Relaxed structures: FrCuCl3

One point defect at a time was put into FrCuCl3: Fr vacancy; Cl interstitial; Fr interstitial. The perfect cell has 30 atoms. Its lattice was held, and the atoms relaxed.

FrCuCl3 (C2/c), spin-polarized, relaxed in N12 (VASP):
{"group": "C2/c", "cell": {"a": 7.457, "b": 12.562, "c": 6.314, "beta": 93.67}, "sites": [["Cl", "4e", 0, 0.1357, 0.25], ["Cl", "8f", 0.2274, 0.0825, 0.6925], ["Cu", "4a", 0, 0, 0], ["Fr", "4e", 0, 0.3401, 0.75]]}

FrCuCl3 (C2/c), spin-polarized, relaxed in r2SCAN+rVV10 (our DFT code):
{"group": "C2/c", "cell": {"a": 7.296, "b": 12.337, "c": 6.078, "beta": 94.65}, "sites": [["Cl", "4e", 0, 0.1445, 0.25], ["Cl", "8f", 0.2354, 0.0822, 0.7139], ["Cu", "4a", 0, 0, 0], ["Fr", "4e", 0, 0.3376, 0.75]]}

A neutral Fr vacancy in FrCuCl3 (C2/c), 30-atom cell, spin-polarized, relaxed in r2SCAN (our DFT code):
{"group": "C2", "cell": {"a": 13.911, "b": 12.542, "c": 10.032, "beta": 100.34}, "sites": [["Cl", "2a", 0, 0.0614, 0], ["Cl", "2b", 0, 0.2684, 0.5], ["Cl", "4c", 0.0625, 0.838, 0.1625], ["Cl", "4c", 0.0663, 0.4922, 0.6524], ["Cl", "4c", 0.101, 0.3375, 0.1894], ["Cl", "4c", 0.1036, 0.0031, 0.6658], ["Cl", "4c", 0.1659, 0.5559, 0.3443], ["Cl", "4c", 0.1688, 0.7803, 0.8265], ["Cl", "4c", 0.23, 0.9972, 0.9977], ["Cl", "4c", 0.233, 0.3312, 0.51], ["Cu", "4c", 0.084, 0.916, 0.9207], ["Cu", "4c", 0.0853, 0.4122, 0.4235], ["Cu", "4c", 0.2498, 0.4216, 0.2533], ["Fr", "2b", 0, 0.7566, 0.5], ["Fr", "4c", 0.1664, 0.077, 0.331], ["Fr", "4c", 0.1688, 0.2561, 0.844]]}

A neutral Fr vacancy in FrCuCl3 (C2/c), 30-atom cell, spin-polarized, relaxed in PBEsol (our DFT code) (doubtful):
{"group": "C2", "cell": {"a": 13.736, "b": 12.326, "c": 9.867, "beta": 100.62}, "sites": [["Cl", "2a", 0, 0.0604, 0], ["Cl", "2b", 0, 0.2703, 0.5], ["Cl", "4c", 0.0624, 0.8381, 0.1701], ["Cl", "4c", 0.064, 0.4954, 0.6638], ["Cl", "4c", 0.1054, 0.3316, 0.1684], ["Cl", "4c", 0.1065, 0.0021, 0.6603], ["Cl", "4c", 0.1643, 0.5529, 0.3326], ["Cl", "4c", 0.1662, 0.7816, 0.8293], ["Cl", "4c", 0.2275, 0.9993, 0.0035], ["Cl", "4c", 0.2305, 0.332, 0.5087], ["Cu", "4c", 0.0826, 0.9173, 0.9203], ["Cu", "4c", 0.0832, 0.4141, 0.4219], ["Cu", "4c", 0.2487, 0.4184, 0.2501], ["Fr", "2b", 0, 0.7541, 0.5], ["Fr", "4c", 0.1682, 0.2583, 0.8387], ["Fr", "4c", 0.1687, 0.0776, 0.3338]]}

A neutral Fr vacancy in FrCuCl3 (C2/c), 30-atom cell, spin-polarized, relaxed in N12 (VASP) (doubtful):
{"group": "C2", "cell": {"a": 14.249, "b": 12.562, "c": 10.075, "beta": 100.9}, "sites": [["Cl", "2a", 0, 0.0569, 0], ["Cl", "2b", 0, 0.2736, 0.5], ["Cl", "4c", 0.0562, 0.8423, 0.1729], ["Cl", "4c", 0.0566, 0.4924, 0.665], ["Cl", "4c", 0.115, 0.0039, 0.6569], ["Cl", "4c", 0.1156, 0.3283, 0.1688], ["Cl", "4c", 0.1633, 0.5441, 0.3345], ["Cl", "4c", 0.1639, 0.7894, 0.8269], ["Cl", "4c", 0.2207, 0.9995, 0.0044], ["Cl", "4c", 0.2235, 0.3319, 0.513], ["Cu", "4c", 0.082, 0.9195, 0.9199], ["Cu", "4c", 0.0829, 0.4124, 0.425], ["Cu", "4c", 0.2494, 0.4176, 0.2529], ["Fr", "2b", 0, 0.7545, 0.5], ["Fr", "4c", 0.1681, 0.2608, 0.8414], ["Fr", "4c", 0.1709, 0.0765, 0.334]]}

A neutral Fr vacancy in FrCuCl3 (C2/c), 30-atom cell, spin-polarized, relaxed in r2SCAN+rVV10 (our DFT code):
{"group": "C2", "cell": {"a": 13.661, "b": 12.337, "c": 9.867, "beta": 100.37}, "sites": [["Cl", "2a", 0, 0.0631, 0], ["Cl", "2b", 0, 0.2672, 0.5], ["Cl", "4c", 0.0656, 0.8344, 0.1629], ["Cl", "4c", 0.0694, 0.4949, 0.6552], ["Cl", "4c", 0.0968, 0.3377, 0.1819], ["Cl", "4c", 0.1, 0.0021, 0.667], ["Cl", "4c", 0.1656, 0.5609, 0.3389], ["Cl", "4c", 0.1692, 0.7752, 0.8277], ["Cl", "4c", 0.2331, 0.9976, 0.9982], ["Cl", "4c", 0.2354, 0.3321, 0.5057], ["Cu", "4c", 0.084, 0.9146, 0.9203], ["Cu", "4c", 0.0846, 0.4143, 0.4203], ["Cu", "4c", 0.2489, 0.4212, 0.2499], ["Fr", "2b", 0, 0.7559, 0.5], ["Fr", "4c", 0.1659, 0.0776, 0.3314], ["Fr", "4c", 0.1684, 0.2553, 0.8407]]}
